Relaxed structures: F-43m ZnTe(110) on Pnnm FeSe2(010)

2 cells of ZnTe(110) on 3 of FeSe2(010), with [001] along [101]; the film is strained by +1.7% and −4.0% in the plane and +1.2% along its normal. The learned potential PET-MAD placed the film on the substrate, for up to three pairs of terminations. DFT then relaxed up to 6 Å on each side of the interface, with the rest of the substrate held and the rest of the film rigid, and the same atoms of each slab alone.

The interface (24 Fe, 48 Se, 18 Te and 18 Zn atoms), relaxed in r2SCAN+rVV10:
108
Lattice="3.5716 4.7704 0 -7.1433 4.7704 0 0 0 56" pbc="T T F"
Se -3.573 3.744 7.372
Se -0.001 3.744 7.372
Se -3.573 8.515 7.372
Fe -1.788 2.478 8.272
Fe 1.784 2.478 8.272
Fe -1.788 7.248 8.272
Se -0.001 1.02 8.849
Se -3.573 5.79 8.849
Se -0.001 5.79 8.849
Se -1.788 3.416 10.281
Se 1.784 3.416 10.281
Se -1.788 8.186 10.281
Fe -3.573 4.764 11.034
Fe -0.001 4.764 11.034
Fe -3.573 9.534 11.034
Se -1.788 1.367 11.782
Se -5.36 6.138 11.782
Se -1.788 6.137 11.782
Se -3.572 3.752 13.15
Se 0 3.752 13.15
Se -3.572 8.523 13.15
Fe -1.786 2.385 13.901
Fe 1.786 2.385 13.901
Fe -1.786 7.156 13.901
Se 0 1.018 14.651
Se -3.572 5.788 14.651
Se 0 5.788 14.651
Se -1.786 3.403 16.023
Se 1.786 3.403 16.023
Se -1.786 8.174 16.023
Fe 0 0 16.773
Fe -3.572 4.77 16.773
Fe 0 4.77 16.773
Se -1.786 1.367 17.523
Se -5.358 6.137 17.523
Se -1.786 6.137 17.523
Se -3.572 3.752 18.895
Se 0 3.752 18.895
Se -3.572 8.523 18.895
Fe -1.786 2.385 19.646
Fe 1.786 2.385 19.646
Fe -1.786 7.156 19.646
Se 0 1.018 20.396
Se -3.572 5.788 20.396
Se 0 5.788 20.396
Se -1.786 3.403 21.768
Se 1.786 3.403 21.768
Se -1.786 8.174 21.768
Fe 0 0 22.518
Fe -3.572 4.77 22.518
Fe 0 4.77 22.518
Se -1.786 1.367 23.268
Se -5.358 6.137 23.268
Se -1.786 6.137 23.268
Se -3.568 3.741 24.627
Se 0.004 3.754 24.645
Se -3.582 8.516 24.644
Fe -1.778 2.38 25.382
Fe 1.772 2.372 25.417
Fe -1.784 7.15 25.383
Se -0.019 1.006 26.149
Se -3.578 5.792 26.111
Se 0.021 5.799 26.143
Se -1.734 3.403 27.528
Se -1.808 8.199 27.495
Se 1.754 3.403 27.584
Fe -3.579 4.787 28.123
Fe 3.533 4.764 28.212
Fe 0.058 4.87 28.261
Se -1.823 6.049 28.868
Se -5.418 6.009 29.05
Se -1.763 1.468 29.074
Te -0.037 4.502 30.958
Te -3.377 8.001 31.129
Zn 1.372 2.314 31.278
Zn -2.502 5.547 31.306
Zn 1.033 6.093 32.833
Te -3.444 3.84 33.097
Te 0.087 1.48 33.35
Zn -2.474 8.659 33.457
Zn -2.474 4.908 35.326
Te 0.145 5.166 35.265
Zn 1.032 2.746 35.432
Te -3.474 7.339 35.431
Te 0.12 1.473 37.536
Te -3.452 3.858 37.536
Zn 1.049 6.196 37.535
Zn -2.523 8.581 37.535
Zn 1.049 2.618 39.713
Zn -2.523 5.003 39.713
Te 0.12 5.051 39.713
Te -3.452 7.436 39.713
Te 0.12 1.473 41.891
Te -3.452 3.858 41.891
Zn 1.049 6.196 41.89
Zn -2.523 8.581 41.89
Zn 1.06 2.626 44.034
Zn -2.512 5.012 44.034
Te 0.133 5.063 44.083
Te -3.439 7.448 44.083
Te 0.124 1.465 46.201
Te -3.448 3.851 46.201
Zn 1.04 6.178 46.321
Zn -2.531 8.563 46.321
Zn 1.347 2.988 47.882
Zn -2.225 5.373 47.882
Te 0.235 5.186 48.616
Te -3.336 7.571 48.616

The strained slab of F-43m ZnTe(110) alone (18 Te and 18 Zn atoms), relaxed in r2SCAN+rVV10:
36
Lattice="3.5716 4.7704 0 -7.1433 4.7704 0 0 0 32" pbc="T T F"
Te 0.215 5.139 7.095
Te -3.357 7.524 7.096
Zn 1.327 2.945 7.835
Zn -2.245 5.329 7.834
Zn 1.023 6.131 9.392
Zn -2.549 8.516 9.393
Te 0.107 1.419 9.514
Te -3.465 3.804 9.514
Te 0.119 5.011 11.63
Te -3.453 7.396 11.63
Zn 1.047 2.575 11.68
Zn -2.524 4.96 11.68
Te 0.103 1.42 13.824
Te -3.469 3.805 13.824
Zn 1.032 6.143 13.824
Zn -2.54 8.528 13.824
Zn 1.032 2.565 16.001
Zn -2.54 4.95 16.001
Te 0.103 4.998 16.001
Te -3.469 7.383 16.001
Te 0.103 1.42 18.179
Te -3.469 3.805 18.179
Zn 1.032 6.143 18.178
Zn -2.54 8.528 18.178
Zn 1.043 2.573 20.322
Zn -2.529 4.959 20.322
Te 0.115 5.01 20.371
Te -3.456 7.395 20.371
Te 0.107 1.412 22.49
Te -3.465 3.798 22.49
Zn 1.023 6.125 22.609
Zn -2.548 8.51 22.609
Zn 1.329 2.935 24.17
Zn -2.242 5.321 24.17
Te 0.218 5.133 24.905
Te -3.353 7.518 24.905
